Relaxed point defects in NaInO2 (R-3m)

Each is one defect in a periodic cell, named by the atoms that it adds and removes. Nearby atoms may have rearranged, and its site needn't be the most stable one. Unless it was free, the lattice is the bulk crystal's, which may come from another functional.

One interstitial H atom (HIn15Na15O30, charge +1), loosely relaxed in r2SCAN+rVV10:
61
Lattice="4.847 -8.3953 0 -3.2314 -7.4625 5.4038 -8.0784 -0.9328 -5.4038" pbc="T T T"
O -6.456 -5.581 -3.897
O -3.224 -5.567 -3.92
O -4.825 -2.794 -3.92
O -4.803 -8.411 -3.838
O -1.656 -8.414 -3.838
O -8.077 -2.743 -3.838
In -4.909 -10.29 -2.747
In -1.555 -10.287 -2.745
In -6.462 -7.447 -2.723
In -3.227 -7.388 -2.749
In -8.08 -4.661 -2.728
In -4.839 -4.652 -2.735
O -4.848 -12.114 -1.556
O -6.455 -9.322 -1.556
O -0.002 -9.329 -1.552
O -4.835 -6.524 -1.554
O -1.624 -6.523 -1.551
O -6.459 -3.718 -1.556
O -3.224 -3.72 -1.57
O -8.076 -6.517 -1.546
O -3.229 -9.325 -1.427
H -3.22 -9.299 -0.469
Na -4.866 -14.011 -0.034
Na -3.234 -11.401 0.008
Na -6.464 -11.181 -0.034
Na 0.011 -11.191 -0.024
Na -8.111 -8.386 -0.033
Na 1.658 -8.388 -0.033
Na -5.043 -8.273 0.012
Na -1.405 -8.269 0.01
Na -6.462 -5.58 -0.02
Na -3.226 -5.575 -0.025
Na 0.024 -5.549 -0.03
Na -1.616 -2.793 -0.04
O -3.24 -13.08 1.514
O -0.007 -13.059 1.5
O 1.595 -10.264 1.484
O -4.828 -10.24 1.457
O -1.63 -10.246 1.459
O -3.228 -7.465 1.457
O -6.491 -7.447 1.516
O 0.032 -7.442 1.515
O -1.61 -4.649 1.501
In -3.229 -14.916 2.693
In -4.838 -12.103 2.67
In -1.615 -12.118 2.673
In 1.609 -12.128 2.67
In -6.444 -9.322 2.672
In -3.227 -9.316 2.652
In -0.012 -9.323 2.671
In -4.845 -6.523 2.673
In -1.614 -6.517 2.669
O 1.617 -13.991 3.842
O -3.227 -11.177 3.835
O -0.003 -11.181 3.835
O -4.837 -8.387 3.837
O -1.618 -8.383 3.834
O -1.611 -13.984 3.857
Na 0 -13.039 5.369
Na -1.61 -10.247 5.365
Na -3.229 -7.459 5.377

One interstitial H atom (HIn15Na15O30, charge -1), loosely relaxed in r2SCAN+rVV10:
61
Lattice="4.847 -8.3953 0 -3.2314 -7.4625 5.4038 -8.0784 -0.9328 -5.4038" pbc="T T T"
Na -6.441 -3.726 -5.377
H -3.25 -7.491 -4.711
O -6.466 -5.595 -3.858
O -8.078 -2.801 -3.857
O -5.081 -8.529 -3.829
O -1.393 -8.511 -3.828
O -3.221 -5.347 -3.824
O -4.847 -2.801 -3.838
In -3.23 -7.461 -2.908
In -4.869 -10.275 -2.662
In -1.597 -10.266 -2.656
In -6.489 -7.473 -2.667
In 0.025 -7.471 -2.664
In -8.077 -4.663 -2.709
In -4.842 -4.647 -2.652
In -1.608 -4.636 -2.658
In -3.228 -1.867 -2.682
O -3.235 -9.299 -1.567
O -4.824 -6.549 -1.565
O -1.634 -6.542 -1.564
O -4.849 -12.138 -1.522
O -6.509 -9.353 -1.459
O 0.039 -9.343 -1.453
O -8.089 -6.526 -1.521
O -6.476 -3.737 -1.492
O -3.218 -3.689 -1.45
Na -4.819 -13.973 0.002
Na -6.47 -11.166 0.021
Na -3.243 -11.188 0.012
Na 0.002 -11.196 0.018
Na -8.058 -8.417 0.019
Na -4.819 -8.382 -0.025
Na -1.643 -8.384 -0.033
Na 1.593 -8.418 0.008
Na -6.468 -5.609 0.008
Na -3.229 -5.625 -0.034
Na 0.001 -5.601 0.002
Na 3.194 -5.571 -0.001
Na -1.613 -2.78 0.013
Na 0.004 -0.056 -0.002
O -3.226 -13.052 1.542
O -0.024 -13.06 1.499
O -1.618 -10.259 1.526
O 1.591 -10.291 1.543
O -4.822 -10.225 1.542
O -6.424 -7.467 1.534
O -3.225 -7.474 1.498
O -0.041 -7.467 1.528
O -1.597 -4.655 1.501
In -1.616 -12.126 2.694
In 1.609 -12.13 2.671
In -3.224 -9.317 2.7
In -0.003 -9.327 2.706
In -4.843 -6.536 2.676
In -1.617 -6.532 2.675
O 1.619 -13.988 3.756
O -1.605 -13.986 3.882
O -3.213 -11.183 3.895
O -0.009 -11.201 3.872
O -4.83 -8.386 3.882
O -1.619 -8.396 3.879
